Relaxed point defects in SiSe2 (I-42d)

Each is one defect in a periodic cell, named by the atoms that it adds and removes. Nearby atoms may have rearranged, and its site needn't be the most stable one. Unless it was free, the lattice is the bulk crystal's, which may come from another functional.

As in place of one Se atom (AsSe31Si16, charge +1), loosely relaxed in r2SCAN+rVV10:
48
Lattice="-11.5692 0 0 0 -11.5692 0 -5.7846 -5.7846 9.1689" pbc="T T T"
Si -11.543 -5.903 0.067
Se -1.554 -1.538 0.954
Se -4.447 -10.073 1.131
Se -4.399 -4.303 1.118
Se -7.108 -1.43 1.057
Se -1.213 -7.501 1.165
Se -7.101 -7.167 1.198
Se -10.272 -4.335 1.181
As -10.05 -10.825 1.595
Si -11.76 -2.898 2.149
Si -5.75 -2.841 2.223
Si -5.746 -8.616 2.325
Si -11.455 -8.921 2.434
Se -10.423 -12.88 3.332
Se -7.323 -4.116 3.307
Se -4.329 -13.08 3.418
Se -10.09 -7.388 3.433
Se -4.255 -7.303 3.442
Se -7.143 -9.969 3.525
Se -13.015 -4.249 3.469
Se -13.031 -10.128 3.559
Si -8.657 -14.259 4.453
Si -14.454 -8.69 4.631
Si -8.612 -8.621 4.648
Si -2.94 -2.899 4.585
Se -7.308 -12.889 5.636
Se -10.013 -4.16 5.617
Se -7.306 -7.105 5.737
Se -4.307 -4.367 5.676
Se -13.129 -13.089 5.77
Se -4.237 -10.162 5.762
Se -9.979 -10.05 5.812
Se -13.105 -7.216 5.756
Si -8.645 -5.597 6.815
Si -14.44 -11.595 6.906
Si -8.673 -11.562 6.913
Si -14.533 -5.807 6.855
Se -15.986 -7.243 7.869
Se -10.202 -6.918 7.861
Se -10.113 -12.937 8.022
Se -12.993 -10.217 8.012
Se -13.253 -15.94 8.127
Se -7.149 -15.935 8.06
Se -15.851 -12.97 8.072
Se -7.198 -10.311 8.118
Si -11.629 -17.219 9.136
Si -5.823 -5.94 9.12
Si -11.538 -11.552 9.161

As in place of one Se atom (AsSe31Si16, atomic moments summing to 0.5 μB), loosely relaxed in r2SCAN+rVV10:
48
Lattice="-11.5692 0 0 0 -11.5692 0 -5.7846 -5.7846 9.1689" pbc="T T T"
Si -5.814 -11.544 0.003
Si -5.783 -5.783 0.009
Si -0.008 -5.8 0.004
Se -1.338 -7.263 1.141
Se -10.229 -4.345 1.143
Se -4.43 -4.335 1.145
Se -1.378 -1.462 1.101
Se -7.148 -1.449 1.135
Se -4.459 -10.119 1.16
Se -7.141 -7.221 1.161
As -10.108 -10.27 1.268
Si -11.53 -8.692 2.303
Si -5.788 -8.657 2.313
Si -11.6 -2.892 2.259
Si -5.788 -2.886 2.28
Se -10.154 -13.098 3.412
Se -4.333 -13.108 3.421
Se -13.011 -10.037 3.438
Se -4.321 -7.32 3.446
Se -13.015 -4.247 3.434
Se -7.243 -4.223 3.429
Se -7.22 -10 3.48
Se -10.134 -7.293 3.48
Si -8.687 -14.436 4.571
Si -14.451 -8.687 4.586
Si -8.685 -8.642 4.606
Si -2.899 -2.899 4.574
Se -13.112 -13.038 5.733
Se -7.332 -12.997 5.712
Se -10.039 -10.109 5.735
Se -4.233 -10.15 5.722
Se -13.111 -7.237 5.739
Se -10.046 -4.311 5.719
Se -4.254 -4.349 5.711
Se -7.338 -7.21 5.761
Si -14.457 -11.592 6.88
Si -8.682 -11.557 6.869
Si -14.49 -5.808 6.868
Si -8.684 -5.738 6.879
Se -15.962 -7.18 7.93
Se -13.079 -15.994 8.041
Se -7.23 -15.971 8.029
Se -15.91 -12.941 8.032
Se -10.117 -12.909 8.025
Se -13.017 -10.232 8.022
Se -7.224 -10.225 8.021
Se -10.147 -7.09 8.009
Si -5.78 -5.797 9.137

As in place of one Se atom (AsSe63Si32, charge -1), relaxed in r2SCAN+rVV10:
96
Lattice="0 -11.5692 -9.1689 -11.5692 0 -9.1689 11.5692 0 -9.1689" pbc="T T T"
Se -1.444 -10.014 -24.089
Si -2.883 -8.693 -22.939
Se -4.247 -10.117 -21.766
Se 1.548 -10.131 -21.787
Se -1.549 -7.229 -21.784
Si -2.891 -11.566 -20.638
Se -7.205 -10.231 -19.518
Se -1.438 -10.224 -19.488
Se 4.334 -10.228 -19.479
Se -4.344 -7.13 -19.484
Se 1.446 -7.128 -19.488
Se -1.452 -4.438 -19.479
Si -11.476 -11.503 -18.269
Si -5.791 -5.787 -18.331
Si 0.003 -5.781 -18.335
Se -1.338 -1.475 -17.253
As -10.039 -10.121 -17.196
Se -4.433 -10.122 -17.192
Se 1.354 -10.123 -17.193
Se 7.142 -10.123 -17.192
Se -7.137 -7.238 -17.188
Se -1.347 -7.238 -17.198
Se 4.438 -7.233 -17.198
Se -4.435 -4.337 -17.196
Se 1.35 -4.348 -17.181
Si -11.479 -8.746 -16.114
Si -0.012 -2.874 -16.065
Si -5.781 -8.678 -16.038
Si 0.005 -8.677 -16.046
Si 5.79 -8.678 -16.047
Si -5.783 -2.894 -16.044
Se -7.205 -10.015 -14.866
Se -1.438 -10.024 -14.897
Se 4.334 -10.019 -14.905
Se -10.152 -7.32 -14.852
Se -4.317 -7.33 -14.91
Se 1.449 -7.325 -14.904
Se 7.217 -7.329 -14.886
Se -7.231 -4.244 -14.903
Se -1.431 -4.24 -14.891
Se 4.334 -4.239 -14.905
Se -4.33 -1.549 -14.904
Se 1.46 -1.536 -14.925
Si -8.687 -8.657 -13.761
Si -2.88 -2.893 -13.755
Si 2.881 -2.889 -13.76
Si -2.889 -8.682 -13.745
Si 2.89 -8.676 -13.747
Si -8.67 -2.892 -13.749
Si 8.679 -2.89 -13.748
Se -4.245 -10.13 -12.617
Se 1.548 -10.115 -12.597
Se -7.32 -7.239 -12.587
Se -1.535 -7.234 -12.607
Se 4.24 -7.222 -12.611
Se -10.022 -4.338 -12.608
Se -4.231 -4.339 -12.608
Se 1.539 -4.338 -12.607
Se 7.322 -4.339 -12.608
Se 4.24 -1.453 -12.606
Se -7.319 -1.436 -12.629
Se -1.536 -1.442 -12.609
Si -8.67 -5.783 -11.464
Si -2.881 -5.786 -11.46
Si 2.88 -5.788 -11.454
Si 8.678 -5.788 -11.466
Si -8.687 -0.02 -11.453
Si 2.889 -0.001 -11.467
Si -2.881 -11.554 -11.442
Se -10.151 -1.359 -10.364
Se -1.44 -10.233 -10.293
Se -4.331 -7.13 -10.312
Se 1.463 -7.142 -10.287
Se -7.229 -4.432 -10.31
Se -1.428 -4.441 -10.325
Se 4.336 -4.438 -10.312
Se 1.449 -1.352 -10.312
Se -4.319 -1.348 -10.305
Se 7.218 -1.349 -10.329
Si -5.781 -5.783 -9.17
Si -5.781 0.001 -9.175
Si 0.004 -0.002 -9.168
Si 5.791 0.001 -9.167
Si -0.009 -5.805 -9.147
Se -1.339 -7.202 -7.961
Se -4.433 -4.34 -8.018
Se 1.35 -4.327 -8.034
Se -7.139 -1.437 -8.025
Se -1.348 -1.439 -8.017
Se 4.438 -1.444 -8.019
Si -5.792 -2.89 -6.884
Si 0.002 -2.896 -6.879
Se -1.452 -4.24 -5.734
Se -4.343 -1.549 -5.731
Se 1.445 -1.548 -5.727
Se -1.548 -1.448 -3.431
